Relaxed structures: I4/mcm Hf2Ge(211) on Fm-3m TiN(100)

2 cells of Hf2Ge(211) on 10 of TiN(100), with [01-1] along [010]; the film is strained by +1.8% and −0.6% in the plane and −0.2% along its normal. The learned potential PET-MAD placed the film on the substrate, for up to three pairs of terminations. DFT then relaxed up to 6 Å on each side of the interface, with the rest of the substrate held and the rest of the film rigid, and the same atoms of each slab alone.

The interface (20 Ge, 40 Hf, 60 N and 60 Ti atoms), relaxed in r2SCAN+rVV10:
180
Lattice="-5.9858 5.9858 0 -8.9787 -5.9858 0 0 0 38.4" pbc="T T F"
N -8.977 -2.993 7.137
N -5.984 -2.993 7.137
N -11.97 0 7.137
N -8.977 0 7.137
N -5.984 0 7.137
N -2.992 0 7.137
N -8.977 2.992 7.137
N -5.984 2.993 7.137
N -2.991 2.993 7.137
N -5.984 5.985 7.137
Ti -7.482 -4.492 7.319
Ti -10.475 -1.499 7.319
Ti -7.482 -1.499 7.319
Ti -4.489 -1.499 7.319
Ti -10.475 1.494 7.319
Ti -7.482 1.494 7.319
Ti -4.489 1.494 7.319
Ti -1.496 1.494 7.319
Ti -7.482 4.487 7.319
Ti -4.489 4.487 7.319
N -7.482 -4.491 9.3
Ti -8.981 -2.995 9.32
Ti -5.988 -2.995 9.32
N -10.475 -1.498 9.3
N -7.483 -1.498 9.3
N -4.49 -1.498 9.3
Ti -11.974 -0.002 9.32
Ti -8.981 -0.002 9.32
Ti -5.988 -0.002 9.32
Ti -2.995 -0.002 9.32
Ti -0.002 -0.002 9.32
N -10.475 1.495 9.3
N -7.482 1.495 9.3
N -4.49 1.495 9.3
N -1.497 1.495 9.3
Ti -8.981 2.991 9.32
Ti -5.988 2.991 9.32
Ti -2.995 2.991 9.32
N -7.483 4.488 9.3
N -4.49 4.488 9.3
Ti -7.485 -4.49 11.4
N -8.979 -2.994 11.43
N -5.986 -2.994 11.43
Ti -10.478 -1.497 11.4
Ti -7.485 -1.497 11.4
Ti -4.492 -1.497 11.4
N -11.972 -0.001 11.43
N -8.979 -0.001 11.43
N -5.986 -0.001 11.43
N -2.993 -0.001 11.43
N 0 -0.001 11.43
Ti -10.478 1.496 11.4
Ti -7.485 1.496 11.4
Ti -4.492 1.496 11.4
Ti -1.499 1.496 11.4
N -8.979 2.992 11.43
N -5.986 2.992 11.43
N -2.993 2.992 11.43
Ti -7.485 4.489 11.4
Ti -4.492 4.489 11.4
N -10.47 -4.491 13.537
N -7.486 -4.493 13.532
Ti -8.969 -3.001 13.535
Ti -5.981 -3.001 13.542
N -10.474 -1.505 13.496
N -7.48 -1.501 13.518
N -4.49 -1.492 13.502
Ti -11.981 -0.01 13.542
Ti -8.986 0.001 13.523
Ti -5.986 -0.001 13.544
N -10.472 1.493 13.482
N -7.483 1.498 13.508
N -4.495 1.503 13.515
Ti -8.967 3.008 13.539
N -7.482 4.495 13.528
N -4.497 4.49 13.533
Ti -2.998 0.009 13.561
Ti -5.982 2.999 13.551
Ti -3.003 2.998 13.55
Ti -5.985 5.974 13.553
N -11.966 -2.991 15.65
N -5.986 -2.999 15.618
Ti -10.442 -1.531 15.618
Ti -4.494 -1.478 15.61
N -11.972 -0.019 15.617
N -8.961 -0.009 15.621
N -5.994 0.015 15.625
N -2.993 0.012 15.647
Ti -10.475 1.465 15.568
Ti -7.489 1.501 15.62
Ti -4.491 1.513 15.629
N -8.977 2.999 15.624
Ti -10.457 -4.497 15.707
Ti -7.501 -4.503 15.684
N -8.961 -3.009 15.671
Ti -7.461 -1.496 15.665
N -6 3.012 15.657
Ti -7.49 4.517 15.682
Ti -4.497 4.496 15.684
N -5.985 5.984 15.725
Ti -5.895 -3.047 17.619
Ti -6.021 0.111 17.643
N -10.463 1.516 17.602
Ti -9.023 2.944 17.634
Ti -11.973 -2.971 17.677
N -10.402 -1.525 17.662
Ti -11.908 -0.022 17.657
Ti -9.018 -0.029 17.711
Ti -3.077 0.032 17.68
Ti -8.909 -2.924 17.785
N -7.382 -1.479 17.79
N -7.552 1.498 17.8
N -4.527 1.489 17.84
N -1.51 1.511 17.84
Ti -5.997 2.972 17.76
N -7.587 4.522 17.821
N -7.441 -4.498 17.872
N -13.4 -1.504 17.88
N -4.512 -1.507 17.857
Ti -5.985 5.92 17.857
Hf -6.474 -1.403 19.931
Ge -10.763 0.234 19.965
Hf -1.707 1.692 19.991
Hf -7.31 -4.377 20.089
Hf -2.658 -1.474 20.127
Hf -8.11 1.379 20.206
Ge -6.223 3.192 20.174
Hf -12.754 -1.607 20.253
Hf -4.554 1.192 20.326
Hf -9.215 -1.775 20.791
Ge -10.666 2.58 20.846
Ge -6.153 5.608 20.935
Ge -4.68 -1.05 22.121
Ge -9.147 -4.089 22.276
Hf -10.793 0.321 22.609
Hf -6.309 3.308 22.674
Hf -11.692 -2.885 22.781
Hf -7.215 0.106 22.752
Hf -6.642 -2.948 22.934
Hf -2.166 0.008 22.924
Hf -13.551 -0.171 23.267
Hf -9.096 2.848 23.26
Ge -4.676 1.191 23.437
Ge -9.17 -1.789 23.542
Ge -9.15 0.5 24.799
Ge -4.66 3.493 24.799
Hf -9.262 -4.126 25.05
Hf -4.772 -1.133 25.05
Hf -11.668 1.688 25.353
Hf -7.179 4.681 25.353
Hf -11.117 -1.403 25.522
Hf -6.628 1.59 25.522
Hf -7.543 -1.57 25.827
Hf -3.054 1.423 25.827
Ge -13.637 -0.211 26.077
Ge -9.148 2.782 26.077
Ge -7.652 -3.915 27.34
Ge -3.163 -0.922 27.34
Hf -9.251 0.45 27.65
Hf -4.762 3.443 27.65
Hf -10.187 -2.732 27.942
Hf -5.697 0.261 27.942
Hf -5.133 -2.821 28.064
Hf -0.643 0.172 28.064
Hf -12.01 -0.014 28.39
Hf -7.521 2.979 28.39
Ge -7.662 -1.634 28.61
Ge -3.173 1.359 28.61
Hf -7.747 -4.018 30.128
Ge -12.156 -2.309 30.101
Hf -3.258 -1.025 30.128
Ge -7.667 0.684 30.101
Hf -10.163 1.867 30.442
Hf -5.674 4.86 30.442
Hf -9.634 -1.304 30.541
Hf -5.145 1.689 30.541
Hf -6.048 -1.505 30.803
Hf -1.559 1.488 30.803
Ge -12.07 0.057 31.297
Ge -7.58 3.05 31.297

The strained slab of I4/mcm Hf2Ge(211) alone (20 Ge and 40 Hf atoms), relaxed in r2SCAN+rVV10:
60
Lattice="-5.9858 5.9858 0 -8.9787 -5.9858 0 0 0 25.6" pbc="T T F"
Ge -10.679 0.177 6.929
Ge -6.19 3.17 6.929
Hf -10.705 -4.151 7.434
Hf -6.216 -1.158 7.434
Hf -7.134 -4.403 7.67
Hf -2.644 -1.41 7.67
Hf -12.577 -1.568 7.795
Hf -8.088 1.425 7.795
Hf -9.027 -1.69 8.108
Hf -4.537 1.302 8.108
Ge -10.583 2.603 8.129
Ge -6.093 5.596 8.129
Ge -9.081 -4.059 9.624
Ge -4.591 -1.066 9.624
Hf -10.706 0.317 9.835
Hf -6.217 3.31 9.835
Hf -11.614 -2.879 10.176
Hf -7.125 0.114 10.176
Hf -6.558 -2.941 10.286
Hf -2.069 0.052 10.286
Hf -13.472 -0.146 10.583
Hf -8.983 2.847 10.583
Ge -9.095 -1.775 10.893
Ge -4.605 1.218 10.893
Ge -9.089 0.517 12.158
Ge -4.6 3.51 12.158
Hf -9.201 -4.109 12.409
Hf -4.712 -1.116 12.409
Hf -11.608 1.705 12.712
Hf -7.119 4.698 12.712
Hf -11.057 -1.386 12.881
Hf -6.567 1.607 12.881
Hf -7.483 -1.554 13.186
Hf -2.993 1.439 13.186
Ge -13.577 -0.194 13.436
Ge -9.088 2.799 13.436
Ge -7.592 -3.898 14.699
Ge -3.103 -0.905 14.699
Hf -9.191 0.467 15.009
Hf -4.701 3.459 15.009
Hf -10.126 -2.715 15.301
Hf -5.637 0.278 15.301
Hf -5.072 -2.804 15.423
Hf -0.583 0.189 15.423
Hf -11.949 0.003 15.749
Hf -7.46 2.996 15.749
Ge -7.602 -1.617 15.969
Ge -3.113 1.376 15.969
Hf -7.687 -4.001 17.487
Ge -12.095 -2.293 17.46
Hf -3.198 -1.008 17.487
Ge -7.606 0.7 17.46
Hf -10.102 1.884 17.801
Hf -5.613 4.877 17.801
Hf -9.573 -1.287 17.9
Hf -5.084 1.706 17.9
Hf -10.477 -4.481 18.162
Hf -5.988 -1.488 18.162
Ge -12.009 0.074 18.656
Ge -7.52 3.067 18.656
